Relaxed crystal structures

Ba2InO4 (I4/mmm), relaxed in r2SCAN:
{"group": "I4/mmm", "cell": {"a": 4.223, "c": 13.305}, "sites": [["Ba", "4e", 0, 0, 0.3566], ["In", "2a", 0, 0, 0], ["O", "4c", 0, 0.5, 0], ["O", "4e", 0, 0, 0.1625]]}

V5Mn4Os (P4/mmm), relaxed in r2SCAN:
{"group": "P4/mmm", "cell": {"a": 2.986, "c": 14.945}, "sites": [["V", "1a", 0, 0, 0], ["V", "2g", 0, 0, 0.1996], ["V", "2g", 0, 0, 0.398], ["Mn", "2h", 0.5, 0.5, 0.0995], ["Mn", "2h", 0.5, 0.5, 0.2977], ["Os", "1d", 0.5, 0.5, 0.5]]}

V5Mn4Os (P4/mmm), no spin, relaxed in r2SCAN:
{"group": "P4/mmm", "cell": {"a": 2.884, "c": 14.466}, "sites": [["V", "1a", 0, 0, 0], ["V", "2g", 0, 0, 0.1955], ["V", "2g", 0, 0, 0.3901], ["Mn", "2h", 0.5, 0.5, 0.0984], ["Mn", "2h", 0.5, 0.5, 0.2955], ["Os", "1d", 0.5, 0.5, 0.5]]}

V5Mn4Os (P4/mmm), relaxed in PBEsol:
{"group": "P4/mmm", "cell": {"a": 2.866, "c": 14.4}, "sites": [["V", "1a", 0, 0, 0], ["V", "2g", 0, 0, 0.1952], ["V", "2g", 0, 0, 0.3895], ["Mn", "2h", 0.5, 0.5, 0.0982], ["Mn", "2h", 0.5, 0.5, 0.2948], ["Os", "1d", 0.5, 0.5, 0.5]]}
